Relaxed surfaces of ScSnZr2N2 (P63/mmc)

Miller indices refer to the conventional cell with roughly a = 3.3 Å, c = 19.5 Å. A slab's termination, or an adsorbate's site, needn't be the most stable one. Unless it was free, the lattice is the bulk crystal's, which may come from another functional.

A (10-10) slab (16 N, 8 Sc, 8 Sn and 16 Zr atoms), relaxed in r2SCAN with the first 24 atoms held:
48
Lattice="3.2472 0 0 0 19.9546 0 0 0 29.0609" pbc="T T F"
N 1.624 1.296 12.187
N 1.624 8.681 12.187
Zr 1.624 12.551 12.187
Zr 1.624 17.381 12.187
Sc 0 0 13.124
Sn 0 4.989 13.124
Sc 0 9.977 13.124
Sn 0 14.966 13.124
Zr 1.624 2.574 14.062
Zr 1.624 7.403 14.062
N 1.624 11.273 14.062
N 1.624 18.659 14.062
N 0 1.296 14.999
N 0 8.681 14.999
Zr 0 12.551 14.999
Zr 0 17.381 14.999
Sc 1.624 0 15.937
Sn 1.624 4.989 15.937
Sc 1.624 9.977 15.937
Sn 1.624 14.966 15.937
Zr 0 2.574 16.874
Zr 0 7.403 16.874
N 0 11.273 16.874
N 0 18.659 16.874
Sn 0 4.989 7.461
Zr 1.624 2.529 8.618
Zr 1.624 7.449 8.618
N 0 1.261 9.364
N 0 8.716 9.364
Sn 1.624 4.989 10.277
Sc 1.624 0.029 10.425
Sc 1.624 9.948 10.425
Zr 0 2.59 11.298
Zr 0 7.388 11.298
N 0 11.342 11.296
N 0 18.59 11.296
N 1.624 1.365 17.764
N 1.624 8.613 17.764
Zr 1.624 12.567 17.763
Zr 1.624 17.365 17.763
Sc 0 10.007 18.636
Sc 0 19.925 18.636
Sn 0 14.966 18.784
N 1.624 11.238 19.697
N 1.624 18.693 19.697
Zr 0 12.506 20.443
Zr 0 17.426 20.443
Sn 1.624 14.966 21.6

A (10-12) slab (16 N, 8 Sc, 8 Sn and 16 Zr atoms), relaxed in r2SCAN:
48
Lattice="3.2472 0 0 0 20.7321 0 0 0 28.1257" pbc="T T F"
Zr 1.624 6.816 7.732
Sn 1.624 3.969 8.214
N 0 7.743 8.74
Zr 0 1.413 9.128
N 1.624 0.013 9.497
Sc 1.624 8.638 10.094
Sc 0 19.301 10.171
Zr 0 5.955 10.269
N 1.624 17.73 10.595
Sn 1.624 13.687 11.069
Zr 0 16.371 11.105
N 0 9.722 11.23
Sn 0 3.283 11.392
N 1.624 6.993 11.496
Zr 1.624 0.74 11.731
N 0 19.963 12.234
Zr 1.624 10.714 12.278
Sc 0 7.988 12.728
Sc 1.624 18.491 12.776
Zr 1.624 5.308 12.978
N 0 16.957 13.19
Zr 1.624 15.458 13.769
N 1.624 9.123 13.86
Sn 0 12.88 13.875
Sn 1.624 2.512 14.251
N 0 6.269 14.266
Zr 0 20.665 14.357
N 1.624 19.167 14.936
Zr 0 10.083 15.148
Sc 0 17.633 15.35
Sc 1.624 7.403 15.398
Zr 0 4.677 15.848
N 1.624 16.161 15.892
Zr 0 14.652 16.395
N 0 8.398 16.629
Sn 1.624 12.108 16.734
N 1.624 5.67 16.895
Zr 1.624 19.753 17.021
Sn 0 1.704 17.057
N 0 18.393 17.531
Zr 1.624 9.436 17.856
Sc 0 6.754 18.032
Sc 1.624 16.822 17.955
N 0 15.379 18.629
Zr 1.624 13.978 18.998
N 1.624 7.648 19.386
Sn 0 11.423 19.911
Zr 0 8.576 20.394

A (10-11) slab (16 N, 8 Sc, 8 Sn and 16 Zr atoms), relaxed in r2SCAN with the first 24 atoms held:
48
Lattice="3.2472 0 0 1.6236 20.1517 0 0 0 29.0505" pbc="T T F"
N 3.247 10.64 12.09
Sc 1.624 19.367 12.373
N 1.624 7.942 12.656
Sn 3.247 4.155 13.069
N 3.247 17.953 13.121
Zr 1.624 11.774 13.196
Zr 1.624 1.633 13.661
Sc 3.247 9.095 13.765
Zr 1.624 16.556 13.87
Zr 1.624 6.415 14.335
N 3.247 0.237 14.41
Sn 3.247 14.035 14.462
N 1.624 10.247 14.875
Sc 3.247 18.974 15.158
N 3.247 7.55 15.441
Sn 1.624 3.763 15.854
N 1.624 17.56 15.905
Zr 3.247 11.382 15.981
Zr 3.247 1.241 16.445
Sc 1.624 8.702 16.55
Zr 3.247 16.164 16.655
Zr 3.247 6.023 17.119
Sn 1.624 13.642 17.246
N 3.247 19.996 17.195
Sn 3.247 4.952 7.448
Zr 1.624 2.375 8.258
N 3.247 1.01 8.819
Zr 1.624 7.214 8.944
Sc 3.247 19.812 9.683
N 3.247 8.341 9.845
Sn 1.624 4.553 10.254
N 1.624 18.309 10.364
Zr 3.247 2.025 10.93
Sc 1.624 9.461 11.086
Zr 3.247 17.046 11.095
Sn 1.624 14.432 11.482
N 1.624 0.601 11.622
Zr 3.247 6.78 11.596
N 3.247 9.84 17.635
Sc 1.624 18.58 17.834
N 1.624 7.108 18.169
Zr 1.624 11.05 18.714
N 3.247 17.186 18.752
Sc 3.247 8.332 19.176
Zr 1.624 15.855 19.282
N 1.624 9.417 20.422
Sn 3.247 13.316 20.398
Zr 3.247 10.494 21.277

A (20-21) slab (32 N, 16 Sc, 16 Sn and 32 Zr atoms), relaxed in r2SCAN with the first 56 atoms held:
96
Lattice="3.2472 0 0 1.6236 40.0081 0 0 0 30.0252" pbc="T T F"
Sn 1.624 24.684 11.708
N 1.624 0.963 11.916
Sc 1.624 29.66 12.058
N 3.247 18.349 12.201
N 1.624 8.33 12.435
Sn 1.624 34.636 12.409
Zr 3.247 22.209 12.473
Zr 1.624 12.191 12.707
Zr 3.247 27.027 12.813
Sc 1.624 39.613 12.76
Zr 1.624 17.008 13.046
Sn 3.247 4.581 13.11
N 3.247 30.887 13.085
N 1.624 20.869 13.318
Sc 3.247 9.557 13.461
N 3.247 38.254 13.604
Sn 3.247 14.534 13.812
N 1.624 28.236 13.838
Zr 1.624 2.106 13.876
Zr 1.624 32.096 14.11
Zr 1.624 6.924 14.215
Sc 3.247 19.51 14.162
Zr 1.624 36.913 14.449
N 1.624 10.784 14.487
Sn 3.247 24.486 14.513
N 3.247 0.766 14.721
Sc 3.247 29.462 14.864
N 1.624 18.151 15.006
N 3.247 8.133 15.24
Sn 3.247 34.439 15.214
Zr 1.624 22.012 15.278
Zr 3.247 11.993 15.512
Zr 1.624 26.829 15.618
Sc 3.247 39.415 15.565
Sn 1.624 4.383 15.916
Zr 3.247 16.81 15.852
N 1.624 30.689 15.89
N 3.247 20.671 16.124
Sc 1.624 9.36 16.266
N 1.624 38.056 16.409
Sn 1.624 14.336 16.617
N 3.247 28.038 16.643
Zr 3.247 1.909 16.681
Zr 3.247 31.898 16.915
Zr 3.247 6.726 17.02
Sc 1.624 19.312 16.968
N 3.247 10.586 17.292
Sn 1.624 24.288 17.318
Zr 3.247 36.716 17.254
N 1.624 0.568 17.526
Sc 1.624 29.265 17.669
N 3.247 17.954 17.812
N 1.624 7.935 18.045
Sn 1.624 34.241 18.02
Zr 3.247 21.814 18.084
Zr 1.624 11.796 18.317
Sn 3.247 4.998 7.448
Zr 1.624 2.477 8.434
Zr 1.624 7.357 8.785
Sn 3.247 24.87 8.867
N 3.247 1.151 9.094
N 3.247 8.57 9.626
Zr 1.624 22.347 9.822
Sc 3.247 39.874 10.052
Zr 1.624 27.239 10.151
Sn 1.624 4.791 10.272
N 3.247 21.042 10.464
Sc 1.624 9.719 10.765
N 1.624 38.41 10.836
N 3.247 28.465 10.954
Zr 3.247 2.321 11.121
Zr 3.247 7.105 11.457
Sc 1.624 19.721 11.461
N 3.247 11.051 11.736
Zr 3.247 37.202 11.664
Sc 1.624 39.207 18.263
Zr 3.247 26.705 18.399
Zr 1.624 16.6 18.611
N 3.247 30.49 18.671
N 1.624 20.547 18.886
Sc 3.247 9.191 18.971
N 3.247 37.881 19.273
N 1.624 27.824 19.39
Sn 3.247 14.132 19.468
Sc 3.247 19.095 19.659
Zr 1.624 31.77 19.665
Zr 1.624 36.589 19.897
N 1.624 10.361 20.147
Sc 3.247 29.111 20.324
N 1.624 17.795 20.628
Zr 3.247 11.56 20.971
Sn 3.247 34.149 21.2
Zr 3.247 16.479 21.289
N 1.624 30.27 21.487
Sn 1.624 13.949 22.28
Zr 3.247 31.404 22.269

A (20-23) slab (32 N, 16 Sc, 16 Sn and 32 Zr atoms), relaxed in r2SCAN with the first 51 atoms held:
96
Lattice="3.2472 0 0 1.6236 40.7911 0 0 0 29.4039" pbc="T T F"
Zr 3.247 16.617 11.897
Zr 1.624 21.848 12.045
Sc 1.624 39.628 11.971
Sn 1.624 14.061 12.315
Zr 1.624 31.997 12.274
N 3.247 10.254 12.468
N 3.247 38.166 12.62
N 3.247 20.403 12.698
Sc 3.247 29.285 12.659
N 1.624 7.524 12.849
Sn 3.247 3.718 13.003
Zr 1.624 26.572 13.044
Sc 1.624 18.941 13.347
Zr 1.624 36.722 13.273
Zr 1.624 1.161 13.42
Zr 1.624 11.311 13.65
Sn 3.247 34.165 13.691
N 1.624 30.359 13.844
Sc 3.247 8.598 14.035
N 3.247 17.48 13.996
N 1.624 40.508 14.073
N 3.247 27.629 14.225
Zr 1.624 5.886 14.419
Sn 1.624 23.822 14.378
Zr 1.624 16.035 14.649
Sc 3.247 39.046 14.722
Zr 3.247 21.266 14.796
Zr 3.247 31.415 15.025
Sn 3.247 13.479 15.066
N 1.624 9.672 15.22
N 1.624 19.822 15.449
Sc 1.624 28.703 15.41
N 1.624 37.584 15.371
N 3.247 6.943 15.601
Sn 1.624 3.136 15.754
Zr 3.247 25.991 15.795
Zr 3.247 36.14 16.024
Sc 3.247 18.36 16.098
Zr 3.247 0.58 16.172
Zr 3.247 10.729 16.401
Sn 1.624 33.584 16.442
N 3.247 29.777 16.595
N 1.624 16.898 16.747
Sc 1.624 8.017 16.786
N 3.247 39.926 16.825
N 1.624 27.047 16.976
Sn 3.247 23.241 17.13
Zr 3.247 5.304 17.171
Zr 3.247 15.454 17.4
Zr 1.624 20.684 17.548
Sc 1.624 38.465 17.474
Sn 3.247 4.897 7.45
Zr 1.624 27.832 7.817
Zr 1.623 2.27 8.082
N 3.247 0.868 8.549
Sn 1.624 24.946 8.456
N 3.247 28.847 8.738
Zr 1.624 7.051 9.096
Sc 3.247 40.255 9.318
Zr 3.247 22.306 9.429
N 1.623 20.926 9.896
N 1.624 38.709 9.895
N 3.247 8.113 10.072
Sc 1.623 29.846 10.069
Sn 1.623 4.307 10.221
Zr 3.247 27.103 10.332
Zr 3.248 37.399 10.537
Zr 3.247 1.739 10.723
Sc 3.247 19.511 10.705
Sn 1.626 34.763 10.742
N 3.248 30.948 11.185
N 1.624 0.271 11.317
N 1.623 17.974 11.266
Sc 1.623 9.145 11.387
Sn 3.247 24.418 11.517
N 1.624 28.223 11.495
Zr 3.247 6.437 11.713
Zr 1.624 30.908 17.734
N 3.247 9.072 17.948
Sn 1.624 12.882 17.927
Sc 3.247 28.142 18.017
N 3.247 19.328 18.179
N 3.247 37.018 18.218
N 1.623 6.313 18.293
Zr 1.624 35.627 18.63
Sc 1.623 17.79 18.74
Zr 1.624 10.197 19.112
Sc 3.248 7.462 19.383
N 1.624 29.186 19.359
N 3.247 16.376 19.549
Sn 3.247 33.037 19.585
Zr 1.624 14.996 20.016
Zr 3.247 30.178 20.272
N 1.624 8.455 20.708
Sn 3.247 12.358 20.988
Zr 3.247 9.474 21.63
